Relaxed point defects in Hf5ZrN6 (C2/m)

Each is one defect in a periodic cell, named by the atoms that it adds and removes. Nearby atoms may have rearranged, and its site needn't be the most stable one. Unless it was free, the lattice is the bulk crystal's, which may come from another functional.

Ba in place of one Zr atom (BaHf30N36Zr5), relaxed in r2SCAN:
72
Lattice="0 9.6217 0 8.3328 -4.8108 -0.0039 3.697 0 -10.4764" pbc="T T T"
Hf 6.481 -1.587 -10.476
Hf 3.704 0.002 -10.469
Hf 6.481 1.592 -10.476
N 10.086 -1.772 -9.297
N 10.086 1.776 -9.297
N 4.819 4.813 -9.299
N 7.428 0.002 -9.182
N 4.614 1.631 -9.191
N 7.39 3.19 -9.206
N 10.204 4.812 -9.205
N 7.39 6.436 -9.208
N 4.614 7.994 -9.191
Hf 8.31 -1.612 -7.858
Zr 5.553 0.002 -7.854
Hf 2.777 1.576 -7.856
Hf 8.311 1.614 -7.859
Hf 5.574 3.198 -7.859
Ba 2.776 4.813 -7.856
Zr 8.332 4.814 -7.861
Hf 5.576 6.428 -7.858
Hf 2.777 8.05 -7.856
N 9.271 -3.18 -6.526
N 6.495 -1.622 -6.507
N 3.681 0.002 -6.511
N 6.496 1.627 -6.508
N 9.271 3.183 -6.527
N 6.456 4.812 -6.535
N 9.066 0.002 -6.417
N 3.799 3.039 -6.418
N 3.798 6.586 -6.419
Hf 10.181 -4.809 -5.247
Hf 4.646 -1.561 -5.188
Hf 7.369 0.002 -5.187
Hf 4.646 1.564 -5.188
Hf 1.845 3.207 -5.217
Hf 7.404 3.224 -5.239
Hf 4.648 4.814 -5.226
Hf 1.845 6.419 -5.216
Hf 7.404 6.402 -5.24
N 2.804 4.812 -3.952
N 8.376 4.814 -3.952
N 8.312 -1.634 -3.944
N 5.586 0.002 -3.868
N 2.757 1.617 -3.944
N 8.312 1.637 -3.945
N 5.546 3.171 -3.945
N 5.547 6.455 -3.944
N 2.757 8.009 -3.943
Hf 6.488 -1.6 -2.6
Zr 3.701 0.002 -2.593
Hf 0.928 1.603 -2.618
Hf 6.488 1.605 -2.6
Hf 3.701 3.211 -2.64
Zr 0.928 4.813 -2.617
Zr 6.487 4.812 -2.648
Hf 3.7 6.414 -2.64
Hf 0.927 8.022 -2.618
N 4.604 4.814 -1.37
N 7.431 -3.194 -1.296
N 4.642 -1.639 -1.296
N 1.812 0.001 -1.288
N 7.384 0.002 -1.29
N 4.642 1.642 -1.296
N 1.876 3.176 -1.295
N 7.432 3.198 -1.295
N 1.876 6.45 -1.294
Hf 5.542 3.249 -0.052
Hf 2.818 4.812 -0.054
Hf 5.542 6.375 -0.052
Hf 5.542 0.002 -0.012
Hf 0.01 3.209 -0.018
Hf 0.01 6.416 -0.019
